Relaxed structures: Pm-3m KMgF3(100) on F-43m AlAs(100)

2 cells of KMgF3(100) on 2 of AlAs(100), with [01-1] along [001]; the film is strained by +1.5% and +1.5% in the plane and −0.6% along its normal. The learned potential PET-MAD placed the film on the substrate, for up to three pairs of terminations. DFT then relaxed up to 6 Å on each side of the interface, with the rest of the substrate held and the rest of the film rigid, and the same atoms of each slab alone.

The interface (14 Al, 14 As, 30 F, 10 K and 10 Mg atoms), relaxed in r2SCAN+rVV10:
78
Lattice="4.0073 4.0073 0 -4.0073 4.0073 0 0 0 51.2" pbc="T T F"
As -2.002 3.728 6.806
As 2.004 4.293 6.808
Al 2.007 2.007 6.984
Al -4.006 4.005 8.277
Al 0 4.005 8.278
As 0.015 2 9.728
As -0.015 6.009 9.727
Al -2.004 2.004 11.14
Al 2.004 2.004 11.14
As -2.004 4.007 12.557
As 2.004 4.007 12.557
Al 0 0 13.974
Al 0 4.007 13.974
As 0 2.004 15.391
As 0 6.011 15.391
Al -2.004 2.004 16.807
Al 2.004 2.004 16.807
As -2.004 4.007 18.224
As 2.004 4.007 18.224
Al 0 0.003 19.646
Al -0.001 4.008 19.637
As -0.001 2.014 21.055
As 0.001 6.007 21.054
Al -2.004 2.01 22.483
Al 2.004 2.006 22.481
As -2.257 4.013 23.923
As 2.255 4.012 23.921
Al 0 4.016 24.508
F 0 4.034 26.314
Mg -2.138 4.031 26.72
Mg 2.139 4.032 26.718
F -1.999 2.028 26.793
F 1.999 2.027 26.791
F 0 0.02 27.007
K 0.001 2.03 28.707
F -1.851 4.035 28.673
F 1.851 4.033 28.673
K -0.004 6.039 28.711
F 0 0.033 30.596
F -2.007 2.034 30.649
F 2.008 2.034 30.65
Mg -1.99 4.037 30.642
Mg 1.991 4.037 30.642
F 0 4.034 30.707
K 0 2.035 32.613
F -2.004 4.039 32.613
F 2.003 4.039 32.613
K 0 6.043 32.613
F 0 0.032 34.576
F -2.004 2.035 34.576
F 2.003 2.035 34.576
Mg -2.004 4.039 34.576
F 0 4.039 34.576
Mg 2.003 4.039 34.576
K 0 2.035 36.54
F -2.004 4.039 36.54
F 2.003 4.039 36.54
K 0 6.043 36.54
F 0 0.032 38.504
F -2.004 2.035 38.504
F 2.003 2.035 38.504
Mg -2.004 4.039 38.504
F 0 4.039 38.504
Mg 2.003 4.039 38.504
K -0.003 2.031 40.459
F -2.005 4.039 40.475
F 2.002 4.039 40.475
K -0.003 6.039 40.459
F -0.002 0.032 42.435
F -2.004 2.035 42.436
F 2.003 2.035 42.436
F -0.002 4.039 42.435
Mg -2.007 4.039 42.453
Mg 2.001 4.039 42.453
K -0.001 2.034 44.324
K -0.001 6.041 44.324
F -2.007 4.04 44.416
F 2.001 4.04 44.416

The strained slab of Pm-3m KMgF3(100) alone (30 F, 10 K and 10 Mg atoms), relaxed in r2SCAN+rVV10:
50
Lattice="4.0073 4.0073 0 -4.0073 4.0073 0 0 0 32" pbc="T T F"
F -0.003 0.038 7.117
F -2.01 2.043 7.114
F 1.998 2.044 7.113
F -0.002 4.047 7.115
Mg -2.007 4.047 7.224
Mg 2.001 4.047 7.224
K -0.002 2.042 9.093
K 0 6.053 9.088
F -2.006 4.046 9.151
F 2 4.047 9.15
F -0.001 0.04 11.11
F -2.007 2.043 11.111
F 2.002 2.043 11.111
Mg -2.004 4.047 11.119
F -0.001 4.045 11.109
Mg 2.003 4.047 11.119
K 0 2.042 13.084
F -2.004 4.046 13.084
F 2.003 4.046 13.084
K 0 6.05 13.084
F 0 0.039 15.047
F -2.004 2.042 15.047
F 2.003 2.042 15.047
Mg -2.004 4.046 15.047
F 0 4.046 15.047
Mg 2.003 4.046 15.047
K 0 2.042 17.011
F -2.004 4.046 17.011
F 2.003 4.046 17.011
K 0 6.05 17.011
F 0 0.039 18.975
F -2.004 2.042 18.975
F 2.003 2.042 18.975
Mg -2.004 4.046 18.975
F 0 4.046 18.975
Mg 2.003 4.046 18.975
K -0.003 2.038 20.93
F -2.005 4.046 20.946
F 2.002 4.046 20.946
K -0.003 6.046 20.93
F -0.002 0.039 22.906
F -2.004 2.042 22.906
F 2.003 2.043 22.906
Mg -2.007 4.046 22.924
F -0.002 4.046 22.906
Mg 2 4.046 22.924
K -0.001 2.041 24.794
K -0.001 6.048 24.794
F -2.007 4.047 24.887
F 2 4.047 24.887

The interface (14 Al, 14 As, 30 F, 10 K and 10 Mg atoms), relaxed in r2SCAN+rVV10:
78
Lattice="4.0073 4.0073 0 -4.0073 4.0073 0 0 0 51.2" pbc="T T F"
As -2.002 3.728 6.725
As 2.004 4.293 6.727
Al 2.007 2.007 6.904
Al -4.006 4.005 8.197
Al 0 4.005 8.197
As 0.015 2 9.647
As -0.015 6.009 9.647
Al -2.004 2.004 11.059
Al 2.004 2.004 11.059
As -2.004 4.007 12.476
As 2.004 4.007 12.476
Al 0 0 13.893
Al 0 4.007 13.893
As 0 2.004 15.31
As 0 6.011 15.31
Al -2.004 2.004 16.727
Al 2.004 2.004 16.727
As -2.004 4.007 18.143
As 2.004 4.007 18.143
Al 0 0 19.561
Al 0 4.007 19.561
As 0 2.002 20.974
As 0 6.011 20.974
Al -2.004 6.01 22.395
Al 2.003 6.01 22.395
As -2.243 4.006 23.87
As 2.242 4.006 23.87
Al -0.001 4.003 24.518
F -0.001 3.999 26.383
K -2.005 6.004 26.663
K 2.001 6.005 26.663
F -0.002 8.002 26.772
F -0.002 2.031 28.639
F -0.002 5.965 28.642
Mg -0.002 8.005 28.636
F -1.97 3.998 28.651
Mg -0.002 3.998 28.683
F 1.966 3.998 28.651
F -0.002 3.997 30.637
K -2.006 6.001 30.621
K 2.002 6.001 30.621
F -0.002 8.005 30.611
F -0.002 1.994 32.595
F -2.006 3.997 32.595
Mg -0.002 3.997 32.595
F 2.002 3.997 32.595
F -0.002 6.001 32.595
Mg -0.002 8.005 32.595
F -0.002 3.997 34.559
K -2.006 6.001 34.559
K 2.002 6.001 34.559
F -0.002 8.005 34.559
F -0.002 1.994 36.523
F -2.006 3.997 36.523
Mg -0.002 3.997 36.523
F 2.002 3.997 36.523
F -0.002 6.001 36.523
Mg -0.002 8.005 36.523
F -0.002 3.997 38.486
K -2.006 6.001 38.486
K 2.002 6.001 38.486
F -0.002 8.005 38.486
F -0.005 1.994 40.459
F -2.007 3.998 40.461
Mg -0.001 3.999 40.451
F 2 3.998 40.461
F -0.005 6.001 40.459
Mg -0.001 8.007 40.451
F -0.005 3.998 42.419
F -0.005 8.005 42.419
K -2.008 6.001 42.479
K 1.999 6.001 42.479
Mg -0.005 3.997 44.346
Mg -0.005 8.004 44.346
F -0.009 1.993 44.456
F -2.008 3.998 44.453
F 1.999 3.998 44.453
F -0.009 6 44.456

The strained slab of Pm-3m KMgF3(100) alone (30 F, 10 K and 10 Mg atoms), relaxed in r2SCAN+rVV10:
50
Lattice="4.0073 4.0073 0 -4.0073 4.0073 0 0 0 32" pbc="T T F"
F -0.005 3.997 7.115
F -0.005 8.005 7.115
K -2.008 6 7.207
K 2 6 7.207
F -0.004 1.993 9.098
F -2.008 3.997 9.098
Mg -0.004 3.997 9.072
F 1.999 3.997 9.098
F -0.005 6.001 9.098
Mg -0.004 8.004 9.072
F -0.004 3.997 11.055
K -2.007 6 11.07
K 2.001 6 11.07
F -0.004 8.004 11.055
F -0.003 1.994 13.026
F -2.007 3.997 13.026
Mg -0.003 3.997 13.026
F 2.001 3.997 13.026
F -0.003 6.001 13.026
Mg -0.003 8.005 13.026
F -0.003 3.997 14.99
K -2.007 6.001 14.99
K 2.001 6.001 14.99
F -0.003 8.005 14.99
F -0.003 1.994 16.954
F -2.007 3.997 16.954
Mg -0.003 3.997 16.954
F 2.001 3.997 16.954
F -0.003 6.001 16.954
Mg -0.003 8.005 16.954
F -0.003 3.997 18.918
K -2.007 6.001 18.918
K 2.001 6.001 18.918
F -0.003 8.005 18.918
F -0.006 1.994 20.891
F -2.008 3.998 20.892
Mg -0.003 3.999 20.882
F 1.999 3.998 20.892
F -0.006 6.001 20.891
Mg -0.003 8.006 20.882
F -0.006 3.998 22.85
F -0.006 8.005 22.85
K -2.009 6 22.91
K 1.998 6 22.91
Mg -0.006 3.997 24.777
Mg -0.006 8.004 24.777
F -0.01 1.993 24.887
F -2.01 3.998 24.884
F 1.998 3.998 24.884
F -0.01 6 24.887

The interface (14 Al, 14 As, 30 F, 10 K and 10 Mg atoms), relaxed in r2SCAN+rVV10:
78
Lattice="4.0073 4.0073 0 -4.0073 4.0073 0 0 0 56" pbc="T T F"
As -2.001 3.984 7.482
Al -3.483 4.006 9.275
Al -0.526 4.009 9.279
As 0.004 2.005 10.591
As 0 6.012 10.594
Al 2.004 2.027 12.022
Al 2.005 5.987 12.02
As -2.004 4.007 13.432
As 2.004 4.007 13.432
Al 0 0 14.848
Al 0 4.007 14.848
As 0 2.004 16.265
As 0 6.011 16.265
Al -2.004 2.004 17.682
Al 2.004 2.004 17.682
As -2.004 4.007 19.099
As 2.004 4.007 19.099
Al 0 0 20.516
Al 0 4.007 20.516
As -0.009 2.004 21.945
As -0.001 6.011 21.923
Al -1.988 6.011 23.343
Al 1.976 6.011 23.361
As -2.008 4.018 24.794
As 2 3.998 24.794
Al -0.007 0.531 26.121
Al -0.007 3.48 26.119
As -0.104 2.006 27.897
F -0.176 3.986 30.704
F 3.831 3.976 30.704
K 1.848 1.976 30.805
K 1.817 5.984 30.796
F -0.176 1.977 32.692
F -2.18 3.98 32.695
Mg -0.176 3.978 32.663
F 1.828 3.981 32.695
Mg 3.831 3.982 32.662
F -0.176 5.984 32.698
F -0.177 3.979 34.649
F 3.83 3.982 34.649
K 1.827 1.977 34.66
K 1.826 5.984 34.66
F -0.178 1.977 36.619
F -2.181 3.981 36.619
Mg -0.178 3.981 36.619
F 1.826 3.981 36.619
Mg 3.83 3.981 36.619
F -0.178 5.984 36.619
K 1.826 1.977 38.583
F -0.178 3.981 38.583
F 3.83 3.981 38.583
K 1.826 5.984 38.583
F -0.178 1.977 40.547
F -2.181 3.981 40.547
Mg -0.178 3.981 40.547
F 1.826 3.981 40.547
Mg 3.83 3.981 40.547
F -0.178 5.984 40.547
K 1.826 1.977 42.51
F -0.178 3.981 42.51
F 3.83 3.981 42.51
K 1.826 5.984 42.51
F -0.18 1.977 44.483
F -2.183 3.981 44.485
Mg -0.177 3.982 44.475
F 1.825 3.981 44.485
Mg 3.83 3.982 44.475
F -0.18 5.984 44.483
F -0.18 3.981 46.443
F 3.827 3.981 46.443
K 1.824 1.976 46.503
K 1.824 5.984 46.503
Mg -0.18 3.98 48.37
Mg 3.827 3.98 48.37
F -0.184 1.976 48.48
F -2.184 3.981 48.477
F 1.823 3.981 48.477
F -0.184 5.983 48.48
